Relaxed structures from a DFT study of these cases:
- a 2-atom W cluster on Ge(100)-(2×1), with one H on each dimer atom
- a single W adatom on Ge(100)-(2×1), with one H on each dimer atom
- a 3-atom W cluster on Ge(100)-(2×1), with one H on each dimer atom

They can include metastable forms and reference structures, such as a clean host or a free molecule. Learned potentials proposed many of the starting structures, and made any amorphous part.

A slab (Ge56H24W), relaxed in r2SCAN+rVV10 with the first 32 atoms held:
81
Lattice="11.3135 0 0 0 11.3135 0 0 0 29.2" pbc="T T F"
H 3.676 0.85 2.007
H 9.33 0.848 2
H 4.807 1.982 2.007
H 10.466 1.984 2
H 0.845 3.676 2
H 6.504 3.679 2.007
H 1.981 4.812 2
H 7.635 4.81 2.007
H 3.673 6.505 2
H 9.332 6.507 2.007
H 4.81 7.641 2
H 10.464 7.638 2.007
H 0.847 9.335 2.007
H 6.502 9.333 2
H 1.979 10.467 2.007
H 7.638 10.469 2
Ge 2.827 0.002 2.937
Ge 8.484 0.002 2.937
Ge -0.001 2.83 2.937
Ge 5.656 2.83 2.937
Ge 2.827 5.659 2.937
Ge 8.484 5.659 2.937
Ge -0.001 8.487 2.937
Ge 5.656 8.487 2.937
Ge 1.413 1.416 4.352
Ge 7.07 1.416 4.352
Ge 4.241 4.244 4.352
Ge 9.898 4.244 4.352
Ge 1.413 7.073 4.352
Ge 7.07 7.073 4.352
Ge 4.241 9.901 4.352
Ge 9.898 9.901 4.352
Ge 8.51 2.811 5.736
Ge 11.305 0.02 5.758
Ge 2.799 2.855 5.762
Ge 0.012 5.639 5.766
Ge 5.622 5.701 5.764
Ge 2.848 8.476 5.761
Ge 8.458 8.501 5.756
Ge 5.678 11.276 5.76
Ge 7.076 4.249 7.045
Ge 4.248 1.416 7.073
Ge 9.883 7.073 7.102
Ge 1.431 9.911 7.113
Ge 9.89 1.409 7.218
Ge 1.414 4.258 7.265
Ge 4.236 7.111 7.279
Ge 7.063 9.869 7.262
Ge 5.709 2.8 8.392
Ge 2.857 0.032 8.492
Ge 8.433 5.663 8.459
Ge 0.008 8.478 8.452
Ge 11.242 2.864 8.681
Ge 2.829 5.688 8.722
Ge 8.501 11.286 8.663
Ge 5.625 8.524 8.8
Ge 4.396 4.177 9.88
Ge 1.361 1.315 9.956
Ge 7 1.428 9.956
Ge 9.753 4.342 10.009
Ge 1.331 7.166 10.033
Ge 9.958 9.792 9.988
Ge 7.106 6.956 10.075
Ge 4.174 10.09 10.152
Ge 3.065 2.489 11.199
Ge 7.936 3.254 11.27
Ge 10.768 6.182 11.275
Ge 8.999 7.944 11.282
Ge 2.273 9.045 11.312
Ge 0.472 10.772 11.282
Ge 5.223 0.634 11.495
Ge 6.116 5.171 11.523
W 5.081 3.015 12.376
H 8.539 2.798 12.607
H 11.143 5.79 12.713
H 8.659 8.358 12.722
H 0.078 11.204 12.702
H 2.594 8.66 12.765
H 4.065 4.026 13.269
H 4.278 2.347 13.688
H 6.08 2.783 13.748

A slab (Ge56H24W), relaxed in PBEsol with the first 32 atoms held:
81
Lattice="11.3135 0 0 0 11.3135 0 0 0 29.2" pbc="T T F"
H 3.676 0.85 2.007
H 9.33 0.848 2
H 4.807 1.982 2.007
H 10.466 1.984 2
H 0.845 3.676 2
H 6.504 3.679 2.007
H 1.981 4.812 2
H 7.635 4.81 2.007
H 3.673 6.505 2
H 9.332 6.507 2.007
H 4.81 7.641 2
H 10.464 7.638 2.007
H 0.847 9.335 2.007
H 6.502 9.333 2
H 1.979 10.467 2.007
H 7.638 10.469 2
Ge 2.827 0.002 2.937
Ge 8.484 0.002 2.937
Ge -0.001 2.83 2.937
Ge 5.656 2.83 2.937
Ge 2.827 5.659 2.937
Ge 8.484 5.659 2.937
Ge -0.001 8.487 2.937
Ge 5.656 8.487 2.937
Ge 1.413 1.416 4.352
Ge 7.07 1.416 4.352
Ge 4.241 4.244 4.352
Ge 9.898 4.244 4.352
Ge 1.413 7.073 4.352
Ge 7.07 7.073 4.352
Ge 4.241 9.901 4.352
Ge 9.898 9.901 4.352
Ge 8.513 2.809 5.737
Ge 11.308 0.018 5.763
Ge 2.796 2.856 5.77
Ge 0.012 5.638 5.772
Ge 5.618 5.705 5.766
Ge 2.846 8.477 5.768
Ge 8.457 8.501 5.761
Ge 5.676 11.278 5.767
Ge 7.078 4.253 7.042
Ge 4.251 1.425 7.091
Ge 9.883 7.073 7.112
Ge 1.435 9.915 7.129
Ge 9.892 1.408 7.223
Ge 1.408 4.256 7.281
Ge 4.231 7.11 7.29
Ge 7.062 9.87 7.269
Ge 5.722 2.81 8.41
Ge 2.857 0.041 8.518
Ge 8.428 5.662 8.469
Ge 0.01 8.476 8.466
Ge 11.225 2.869 8.703
Ge 2.824 5.686 8.74
Ge 8.504 11.286 8.672
Ge 5.62 8.527 8.81
Ge 4.407 4.191 9.898
Ge 1.344 1.315 9.979
Ge 6.994 1.417 9.978
Ge 9.716 4.331 10.041
Ge 9.956 9.789 10
Ge 7.1 6.958 10.082
Ge 1.32 7.157 10.053
Ge 4.167 10.08 10.173
Ge 3.062 2.484 11.217
Ge 7.899 3.24 11.331
Ge 10.749 6.176 11.29
Ge 8.993 7.943 11.293
Ge 2.262 9.037 11.33
Ge 0.467 10.762 11.303
Ge 5.203 0.632 11.503
Ge 6.113 5.207 11.573
W 5.12 3.011 12.32
H 8.574 2.795 12.649
H 11.126 5.798 12.744
H 8.652 8.359 12.746
H 0.073 11.191 12.737
H 2.586 8.658 12.796
H 4.114 3.997 13.264
H 4.352 2.342 13.666
H 6.136 2.8 13.693

A slab (Ge56H24W), relaxed in rev-vdW-DF2 with the first 32 atoms held:
81
Lattice="11.3135 0 0 0 11.3135 0 0 0 29.2" pbc="T T F"
H 3.676 0.85 2.007
H 9.33 0.848 2
H 4.807 1.982 2.007
H 10.466 1.984 2
H 0.845 3.676 2
H 6.504 3.679 2.007
H 1.981 4.812 2
H 7.635 4.81 2.007
H 3.673 6.505 2
H 9.332 6.507 2.007
H 4.81 7.641 2
H 10.464 7.638 2.007
H 0.847 9.335 2.007
H 6.502 9.333 2
H 1.979 10.467 2.007
H 7.638 10.469 2
Ge 2.827 0.002 2.937
Ge 8.484 0.002 2.937
Ge -0.001 2.83 2.937
Ge 5.656 2.83 2.937
Ge 2.827 5.659 2.937
Ge 8.484 5.659 2.937
Ge -0.001 8.487 2.937
Ge 5.656 8.487 2.937
Ge 1.413 1.416 4.352
Ge 7.07 1.416 4.352
Ge 4.241 4.244 4.352
Ge 9.898 4.244 4.352
Ge 1.413 7.073 4.352
Ge 7.07 7.073 4.352
Ge 4.241 9.901 4.352
Ge 9.898 9.901 4.352
Ge 11.308 0.016 5.792
Ge 8.509 2.812 5.769
Ge 2.799 2.856 5.801
Ge 0.012 5.64 5.804
Ge 5.62 5.7 5.801
Ge 2.843 8.479 5.795
Ge 8.46 8.498 5.79
Ge 5.674 11.284 5.797
Ge 7.072 4.243 7.115
Ge 4.255 1.431 7.157
Ge 9.886 7.076 7.175
Ge 1.434 9.914 7.187
Ge 9.892 1.411 7.275
Ge 1.411 4.256 7.338
Ge 4.229 7.111 7.341
Ge 7.064 9.873 7.318
Ge 5.726 2.8 8.53
Ge 2.858 0.038 8.599
Ge 8.43 5.659 8.555
Ge 0.015 8.476 8.56
Ge 11.226 2.867 8.784
Ge 2.834 5.682 8.827
Ge 8.502 11.29 8.751
Ge 5.611 8.541 8.884
Ge 4.422 4.206 10.04
Ge 1.358 1.324 10.088
Ge 6.996 1.392 10.122
Ge 9.957 9.801 10.112
Ge 9.714 4.325 10.154
Ge 7.098 6.978 10.177
Ge 1.329 7.149 10.172
Ge 4.169 10.091 10.29
Ge 3.033 2.533 11.394
Ge 10.756 6.164 11.437
Ge 8.985 7.959 11.436
Ge 0.464 10.781 11.45
Ge 7.92 3.215 11.495
Ge 2.273 9.03 11.479
Ge 5.209 0.62 11.697
Ge 6.119 5.255 11.751
W 5.119 3.045 12.515
H 8.67 2.758 12.776
H 11.146 5.769 12.89
H 8.619 8.391 12.886
H 2.618 8.637 12.945
H 0.048 11.231 12.879
H 4.094 4.12 13.356
H 6.244 2.671 13.772
H 4.383 2.442 13.922

A slab (Ge56H24W2), relaxed in r2SCAN+rVV10 with the first 32 atoms held:
82
Lattice="11.3135 0 0 0 11.3135 0 0 0 29.2" pbc="T T F"
H 3.676 0.85 2.007
H 9.33 0.848 2
H 4.807 1.982 2.007
H 10.466 1.984 2
H 0.845 3.676 2
H 6.504 3.679 2.007
H 1.981 4.812 2
H 7.635 4.81 2.007
H 3.673 6.505 2
H 9.332 6.507 2.007
H 4.81 7.641 2
H 10.464 7.638 2.007
H 0.847 9.335 2.007
H 6.502 9.333 2
H 1.979 10.467 2.007
H 7.638 10.469 2
Ge 2.827 0.002 2.937
Ge 8.484 0.002 2.937
Ge -0.001 2.83 2.937
Ge 5.656 2.83 2.937
Ge 2.827 5.659 2.937
Ge 8.484 5.659 2.937
Ge -0.001 8.487 2.937
Ge 5.656 8.487 2.937
Ge 1.413 1.416 4.352
Ge 7.07 1.416 4.352
Ge 4.241 4.244 4.352
Ge 9.898 4.244 4.352
Ge 1.413 7.073 4.352
Ge 7.07 7.073 4.352
Ge 4.241 9.901 4.352
Ge 9.898 9.901 4.352
Ge 5.641 5.655 5.749
Ge 2.824 8.472 5.749
Ge 5.676 0.002 5.754
Ge 11.289 0.024 5.775
Ge 8.507 2.807 5.776
Ge 2.799 2.856 5.769
Ge 0.025 5.63 5.769
Ge 8.484 8.507 5.755
Ge 4.254 1.444 7.098
Ge 7.074 4.243 7.113
Ge 9.926 7.085 7.098
Ge 1.412 9.905 7.113
Ge 4.183 7.014 7.181
Ge 7.105 9.936 7.207
Ge 9.895 1.412 7.287
Ge 1.402 4.234 7.284
Ge 2.807 0.06 8.459
Ge 5.651 2.845 8.499
Ge 8.542 5.638 8.459
Ge 0.014 8.483 8.5
Ge 5.635 8.467 8.48
Ge 8.492 0.01 8.774
Ge 11.303 2.821 8.78
Ge 2.808 5.64 8.756
Ge 7.053 6.999 9.817
Ge 4.167 9.885 9.817
Ge 1.5 1.313 10.098
Ge 6.962 1.501 10.068
Ge 4.318 4.17 10.069
Ge 9.796 4.332 10.098
Ge 1.339 7.149 10.069
Ge 9.983 9.794 10.068
Ge 3.406 2.243 11.322
Ge 7.854 3.46 11.324
Ge 10.725 6.238 11.322
Ge 0.629 10.686 11.325
Ge 5.204 0.404 11.388
Ge 6.038 5.282 11.416
Ge 8.887 8.035 11.388
Ge 2.451 8.87 11.416
H 6.485 9.316 11.542
W 6.534 7.671 12.327
W 4.84 9.365 12.328
H 3.023 2.619 12.766
H 8.248 3.07 12.762
H 11.101 5.854 12.766
H 0.239 11.079 12.762
H 5.062 7.892 13.451
H 7.304 8.027 13.811
H 5.197 10.135 13.811

A slab (Ge56H24W2), relaxed in r2SCAN+rVV10 with the first 32 atoms held:
82
Lattice="11.3135 0 0 0 11.3135 0 0 0 29.2" pbc="T T F"
H 3.676 0.85 2.007
H 9.33 0.848 2
H 4.807 1.982 2.007
H 10.466 1.984 2
H 0.845 3.676 2
H 6.504 3.679 2.007
H 1.981 4.812 2
H 7.635 4.81 2.007
H 3.673 6.505 2
H 9.332 6.507 2.007
H 4.81 7.641 2
H 10.464 7.638 2.007
H 0.847 9.335 2.007
H 6.502 9.333 2
H 1.979 10.467 2.007
H 7.638 10.469 2
Ge 2.827 0.002 2.937
Ge 8.484 0.002 2.937
Ge -0.001 2.83 2.937
Ge 5.656 2.83 2.937
Ge 2.827 5.659 2.937
Ge 8.484 5.659 2.937
Ge -0.001 8.487 2.937
Ge 5.656 8.487 2.937
Ge 1.413 1.416 4.352
Ge 7.07 1.416 4.352
Ge 4.241 4.244 4.352
Ge 9.898 4.244 4.352
Ge 1.413 7.073 4.352
Ge 7.07 7.073 4.352
Ge 4.241 9.901 4.352
Ge 9.898 9.901 4.352
Ge 5.676 0 5.75
Ge 5.639 5.657 5.745
Ge 2.826 8.471 5.746
Ge 11.286 0.027 5.77
Ge 8.509 2.804 5.771
Ge 2.798 2.858 5.765
Ge 0.027 5.629 5.765
Ge 8.482 8.508 5.75
Ge 4.253 1.443 7.093
Ge 7.072 4.24 7.105
Ge 9.925 7.084 7.093
Ge 1.409 9.904 7.105
Ge 4.188 7.019 7.182
Ge 7.107 9.938 7.204
Ge 9.896 1.413 7.289
Ge 1.402 4.234 7.286
Ge 2.806 0.056 8.451
Ge 5.651 2.844 8.491
Ge 8.538 5.637 8.451
Ge 0.013 8.482 8.491
Ge 5.64 8.472 8.482
Ge 2.81 5.641 8.748
Ge 8.491 0.009 8.77
Ge 11.303 2.821 8.777
Ge 7.046 6.984 9.809
Ge 4.152 9.877 9.809
Ge 1.503 1.306 10.089
Ge 6.96 1.505 10.065
Ge 4.312 4.161 10.061
Ge 9.788 4.334 10.089
Ge 1.33 7.144 10.061
Ge 9.987 9.791 10.065
Ge 3.408 2.236 11.322
Ge 7.846 3.464 11.321
Ge 10.718 6.239 11.322
Ge 0.632 10.677 11.32
Ge 5.2 0.41 11.397
Ge 6.023 5.277 11.423
Ge 8.893 8.031 11.397
Ge 2.446 8.855 11.423
H 6.49 9.321 11.543
W 6.532 7.672 12.313
W 4.84 9.363 12.314
H 3.009 2.621 12.759
H 8.251 3.075 12.755
H 11.103 5.84 12.759
H 0.244 11.082 12.755
H 5.029 7.86 13.404
H 7.279 7.993 13.817
H 5.162 10.111 13.817

A slab (Ge56H24W2), relaxed in PBEsol with the first 32 atoms held:
82
Lattice="11.3135 0 0 0 11.3135 0 0 0 29.2" pbc="T T F"
H 3.676 0.85 2.007
H 9.33 0.848 2
H 4.807 1.982 2.007
H 10.466 1.984 2
H 0.845 3.676 2
H 6.504 3.679 2.007
H 1.981 4.812 2
H 7.635 4.81 2.007
H 3.673 6.505 2
H 9.332 6.507 2.007
H 4.81 7.641 2
H 10.464 7.638 2.007
H 0.847 9.335 2.007
H 6.502 9.333 2
H 1.979 10.467 2.007
H 7.638 10.469 2
Ge 2.827 0.002 2.937
Ge 8.484 0.002 2.937
Ge -0.001 2.83 2.937
Ge 5.656 2.83 2.937
Ge 2.827 5.659 2.937
Ge 8.484 5.659 2.937
Ge -0.001 8.487 2.937
Ge 5.656 8.487 2.937
Ge 1.413 1.416 4.352
Ge 7.07 1.416 4.352
Ge 4.241 4.244 4.352
Ge 9.898 4.244 4.352
Ge 1.413 7.073 4.352
Ge 7.07 7.073 4.352
Ge 4.241 9.901 4.352
Ge 9.898 9.901 4.352
Ge 5.64 5.656 5.75
Ge 5.676 0 5.755
Ge 11.287 0.027 5.776
Ge 8.509 2.805 5.776
Ge 2.796 2.859 5.771
Ge 0.028 5.628 5.771
Ge 2.825 8.471 5.75
Ge 8.482 8.508 5.756
Ge 4.256 1.446 7.103
Ge 7.075 4.244 7.118
Ge 9.928 7.088 7.103
Ge 1.412 9.907 7.118
Ge 4.18 7.011 7.188
Ge 7.109 9.941 7.213
Ge 9.897 1.415 7.298
Ge 1.403 4.234 7.298
Ge 2.81 0.06 8.47
Ge 5.652 2.847 8.51
Ge 8.542 5.641 8.47
Ge 0.016 8.484 8.51
Ge 5.635 8.467 8.485
Ge 8.494 0.012 8.784
Ge 11.304 2.822 8.794
Ge 2.807 5.638 8.77
Ge 7.027 6.975 9.826
Ge 4.144 9.857 9.826
Ge 1.503 1.304 10.114
Ge 6.961 1.505 10.084
Ge 4.315 4.16 10.086
Ge 9.786 4.334 10.114
Ge 1.329 7.147 10.086
Ge 9.987 9.792 10.084
Ge 3.417 2.225 11.341
Ge 7.834 3.471 11.339
Ge 10.707 6.249 11.341
Ge 0.64 10.665 11.339
Ge 5.205 0.399 11.418
Ge 8.881 8.036 11.418
Ge 6.011 5.274 11.472
Ge 2.442 8.843 11.472
H 6.513 9.345 11.564
W 6.529 7.67 12.304
W 4.839 9.361 12.305
H 3.022 2.61 12.792
H 8.244 3.077 12.784
H 11.092 5.853 12.792
H 0.245 11.076 12.784
H 5.052 7.883 13.428
H 7.288 8.006 13.806
H 5.177 10.12 13.806

A slab (Ge56H24W2), relaxed in rev-vdW-DF2 with the first 32 atoms held:
82
Lattice="11.3135 0 0 0 11.3135 0 0 0 29.2" pbc="T T F"
H 3.676 0.85 2.007
H 9.33 0.848 2
H 4.807 1.982 2.007
H 10.466 1.984 2
H 0.845 3.676 2
H 6.504 3.679 2.007
H 1.981 4.812 2
H 7.635 4.81 2.007
H 3.673 6.505 2
H 9.332 6.507 2.007
H 4.81 7.641 2
H 10.464 7.638 2.007
H 0.847 9.335 2.007
H 6.502 9.333 2
H 1.979 10.467 2.007
H 7.638 10.469 2
Ge 2.827 0.002 2.937
Ge 8.484 0.002 2.937
Ge -0.001 2.83 2.937
Ge 5.656 2.83 2.937
Ge 2.827 5.659 2.937
Ge 8.484 5.659 2.937
Ge -0.001 8.487 2.937
Ge 5.656 8.487 2.937
Ge 1.413 1.416 4.352
Ge 7.07 1.416 4.352
Ge 4.241 4.244 4.352
Ge 9.898 4.244 4.352
Ge 1.413 7.073 4.352
Ge 7.07 7.073 4.352
Ge 4.241 9.901 4.352
Ge 9.898 9.901 4.352
Ge 5.675 0 5.786
Ge 11.289 0.025 5.806
Ge 8.507 2.807 5.806
Ge 2.8 2.855 5.801
Ge 0.024 5.631 5.801
Ge 5.643 5.656 5.78
Ge 2.825 8.474 5.781
Ge 8.482 8.507 5.786
Ge 4.256 1.442 7.169
Ge 7.075 4.245 7.181
Ge 4.19 7.021 7.242
Ge 9.923 7.087 7.168
Ge 1.412 9.906 7.18
Ge 9.892 1.41 7.348
Ge 1.405 4.237 7.346
Ge 7.102 9.934 7.268
Ge 2.806 0.058 8.569
Ge 5.653 2.846 8.6
Ge 8.54 5.639 8.57
Ge 0.015 8.485 8.599
Ge 5.638 8.468 8.592
Ge 2.814 5.646 8.837
Ge 8.486 0.005 8.86
Ge 11.303 2.821 8.862
Ge 7.025 6.971 9.967
Ge 4.141 9.859 9.965
Ge 1.491 1.314 10.226
Ge 6.958 1.493 10.195
Ge 4.312 4.175 10.189
Ge 9.796 4.322 10.226
Ge 1.343 7.143 10.189
Ge 9.973 9.789 10.194
Ge 3.393 2.258 11.484
Ge 7.851 3.446 11.484
Ge 10.739 6.226 11.484
Ge 0.613 10.683 11.483
Ge 5.205 0.422 11.591
Ge 5.995 5.258 11.647
Ge 8.902 8.037 11.592
Ge 2.426 8.826 11.646
H 6.506 9.338 11.715
W 6.531 7.663 12.476
W 4.831 9.362 12.471
H 2.973 2.674 12.928
H 8.285 3.029 12.923
H 11.155 5.804 12.927
H 0.199 11.115 12.924
H 5.009 7.841 13.557
H 7.269 7.929 14.013
H 5.096 10.091 14.013

A slab (Ge56H24W3), relaxed in r2SCAN+rVV10 with the first 32 atoms held:
83
Lattice="11.3135 0 0 0 11.3135 0 0 0 29.2" pbc="T T F"
H 3.676 0.85 2.007
H 9.33 0.848 2
H 4.807 1.982 2.007
H 10.466 1.984 2
H 0.845 3.676 2
H 6.504 3.679 2.007
H 1.981 4.812 2
H 7.635 4.81 2.007
H 3.673 6.505 2
H 9.332 6.507 2.007
H 4.81 7.641 2
H 10.464 7.638 2.007
H 0.847 9.335 2.007
H 6.502 9.333 2
H 1.979 10.467 2.007
H 7.638 10.469 2
Ge 2.827 0.002 2.937
Ge 8.484 0.002 2.937
Ge -0.001 2.83 2.937
Ge 5.656 2.83 2.937
Ge 2.827 5.659 2.937
Ge 8.484 5.659 2.937
Ge -0.001 8.487 2.937
Ge 5.656 8.487 2.937
Ge 1.413 1.416 4.352
Ge 7.07 1.416 4.352
Ge 4.241 4.244 4.352
Ge 9.898 4.244 4.352
Ge 1.413 7.073 4.352
Ge 7.07 7.073 4.352
Ge 4.241 9.901 4.352
Ge 9.898 9.901 4.352
Ge 8.472 2.824 5.736
Ge 11.302 11.309 5.738
Ge 2.835 2.841 5.75
Ge 0.008 5.664 5.755
Ge 5.621 5.691 5.769
Ge 2.862 8.45 5.766
Ge 8.463 8.511 5.779
Ge 5.681 11.293 5.781
Ge 4.248 1.416 7.127
Ge 7.021 4.217 7.098
Ge 9.87 7.057 7.131
Ge 1.389 9.854 7.088
Ge 9.854 1.38 7.151
Ge 1.5 4.327 7.181
Ge 4.245 7.08 7.3
Ge 7.066 9.894 7.298
Ge 0.015 2.845 8.419
Ge 2.84 11.24 8.435
Ge 5.619 2.858 8.527
Ge 8.372 5.669 8.475
Ge 11.307 8.461 8.495
Ge 8.506 0.031 8.744
Ge 2.863 5.65 8.796
Ge 5.681 8.462 8.782
Ge 1.502 1.452 9.806
Ge 9.964 4.363 9.799
Ge 7.015 1.558 10.067
Ge 7.073 6.884 10.142
Ge 1.288 7.113 10.075
Ge 9.999 9.826 10.052
Ge 4.18 10.004 10.055
Ge 4.383 4.208 10.157
W 10.176 1.78 10.939
Ge 5.075 0.605 11.309
Ge 8.02 3.476 11.32
Ge 9.01 7.904 11.278
Ge 2.282 9.033 11.28
Ge 0.554 10.892 11.329
Ge 3.27 2.405 11.472
Ge 10.838 6.141 11.519
Ge 6.096 5.203 11.773
H 9.218 0.827 11.979
H 1.004 3.834 12.106
W 0.88 1.975 12.409
W 10.457 3.722 12.41
H 5.456 0.158 12.733
H 8.644 8.311 12.719
H 2.604 8.751 12.759
H 9.407 3.446 13.74
H 0.622 0.939 13.753
H 0.249 3.071 13.793

A slab (Ge56H24W3), relaxed in PBEsol with the first 32 atoms held:
83
Lattice="11.3135 0 0 0 11.3135 0 0 0 29.2" pbc="T T F"
H 3.676 0.85 2.007
H 9.33 0.848 2
H 4.807 1.982 2.007
H 10.466 1.984 2
H 0.845 3.676 2
H 6.504 3.679 2.007
H 1.981 4.812 2
H 7.635 4.81 2.007
H 3.673 6.505 2
H 9.332 6.507 2.007
H 4.81 7.641 2
H 10.464 7.638 2.007
H 0.847 9.335 2.007
H 6.502 9.333 2
H 1.979 10.467 2.007
H 7.638 10.469 2
Ge 2.827 0.002 2.937
Ge 8.484 0.002 2.937
Ge -0.001 2.83 2.937
Ge 5.656 2.83 2.937
Ge 2.827 5.659 2.937
Ge 8.484 5.659 2.937
Ge -0.001 8.487 2.937
Ge 5.656 8.487 2.937
Ge 1.413 1.416 4.352
Ge 7.07 1.416 4.352
Ge 4.241 4.244 4.352
Ge 9.898 4.244 4.352
Ge 1.413 7.073 4.352
Ge 7.07 7.073 4.352
Ge 4.241 9.901 4.352
Ge 9.898 9.901 4.352
Ge 8.469 2.827 5.74
Ge 11.305 11.306 5.742
Ge 2.838 2.838 5.755
Ge 0.004 5.668 5.761
Ge 5.619 5.693 5.774
Ge 2.865 8.448 5.77
Ge 8.462 8.512 5.786
Ge 5.681 11.293 5.788
Ge 4.243 1.41 7.143
Ge 7.01 4.21 7.109
Ge 9.86 7.051 7.149
Ge 1.384 9.844 7.099
Ge 9.851 1.376 7.153
Ge 1.512 4.338 7.183
Ge 4.248 7.084 7.312
Ge 7.068 9.896 7.312
Ge 0.021 2.845 8.408
Ge 8.356 5.663 8.497
Ge 11.298 8.457 8.517
Ge 2.837 11.225 8.454
Ge 5.614 2.85 8.551
Ge 8.512 0.036 8.761
Ge 2.87 5.652 8.812
Ge 5.686 8.461 8.803
Ge 1.511 1.465 9.81
Ge 9.988 4.377 9.798
Ge 7.03 1.56 10.091
Ge 1.282 7.106 10.094
Ge 9.995 9.831 10.077
Ge 4.187 10.008 10.081
Ge 4.387 4.211 10.183
Ge 7.066 6.875 10.175
W 10.18 1.773 10.869
Ge 5.068 0.625 11.329
Ge 8.032 3.484 11.33
Ge 9.019 7.891 11.296
Ge 2.273 9.036 11.288
Ge 0.547 10.897 11.35
Ge 3.257 2.42 11.507
Ge 10.846 6.128 11.558
Ge 6.105 5.183 11.806
H 9.197 0.794 11.876
H 0.994 3.827 12.112
W 0.86 1.963 12.389
W 10.442 3.702 12.387
H 5.443 0.172 12.767
H 8.655 8.292 12.753
H 2.58 8.768 12.787
H 0.554 0.904 13.714
H 9.363 3.388 13.696
H 0.213 3.043 13.781

A slab (Ge56H24W3), relaxed in rev-vdW-DF2 with the first 32 atoms held:
83
Lattice="11.3135 0 0 0 11.3135 0 0 0 29.2" pbc="T T F"
H 3.676 0.85 2.007
H 9.33 0.848 2
H 4.807 1.982 2.007
H 10.466 1.984 2
H 0.845 3.676 2
H 6.504 3.679 2.007
H 1.981 4.812 2
H 7.635 4.81 2.007
H 3.673 6.505 2
H 9.332 6.507 2.007
H 4.81 7.641 2
H 10.464 7.638 2.007
H 0.847 9.335 2.007
H 6.502 9.333 2
H 1.979 10.467 2.007
H 7.638 10.469 2
Ge 2.827 0.002 2.937
Ge 8.484 0.002 2.937
Ge -0.001 2.83 2.937
Ge 5.656 2.83 2.937
Ge 2.827 5.659 2.937
Ge 8.484 5.659 2.937
Ge -0.001 8.487 2.937
Ge 5.656 8.487 2.937
Ge 1.413 1.416 4.352
Ge 7.07 1.416 4.352
Ge 4.241 4.244 4.352
Ge 9.898 4.244 4.352
Ge 1.413 7.073 4.352
Ge 7.07 7.073 4.352
Ge 4.241 9.901 4.352
Ge 9.898 9.901 4.352
Ge 2.837 2.837 5.786
Ge 8.472 2.828 5.771
Ge 0.002 5.668 5.792
Ge 5.622 5.691 5.806
Ge 2.862 8.45 5.801
Ge 8.464 8.508 5.816
Ge 5.678 11.296 5.819
Ge 11.306 11.308 5.775
Ge 4.241 1.413 7.207
Ge 9.861 1.387 7.214
Ge 7.018 4.211 7.174
Ge 1.502 4.33 7.237
Ge 9.859 7.048 7.212
Ge 1.383 9.847 7.165
Ge 4.242 7.079 7.365
Ge 7.069 9.898 7.363
Ge 0.02 2.851 8.524
Ge 5.615 2.856 8.641
Ge 8.359 5.661 8.603
Ge 11.299 8.453 8.606
Ge 2.838 11.226 8.555
Ge 8.517 0.045 8.834
Ge 2.858 5.642 8.888
Ge 5.687 8.459 8.871
Ge 1.51 1.472 9.948
Ge 9.993 4.377 9.953
Ge 7.032 1.558 10.201
Ge 1.267 7.08 10.211
Ge 9.99 9.836 10.181
Ge 4.198 9.996 10.194
Ge 4.379 4.22 10.299
Ge 7.047 6.883 10.293
W 10.156 1.758 11.074
Ge 8.99 7.924 11.444
Ge 2.298 8.995 11.43
Ge 5.096 0.6 11.481
Ge 8.007 3.487 11.496
Ge 0.552 10.874 11.5
Ge 3.28 2.424 11.682
Ge 10.842 6.153 11.76
Ge 6.057 5.223 11.977
H 9.18 0.785 12.101
H 0.996 3.821 12.259
W 0.872 1.951 12.567
W 10.445 3.697 12.578
H 5.505 0.122 12.91
H 8.604 8.364 12.893
H 2.619 8.716 12.932
H 0.611 0.904 13.918
H 9.386 3.398 13.913
H 0.27 3.07 13.964
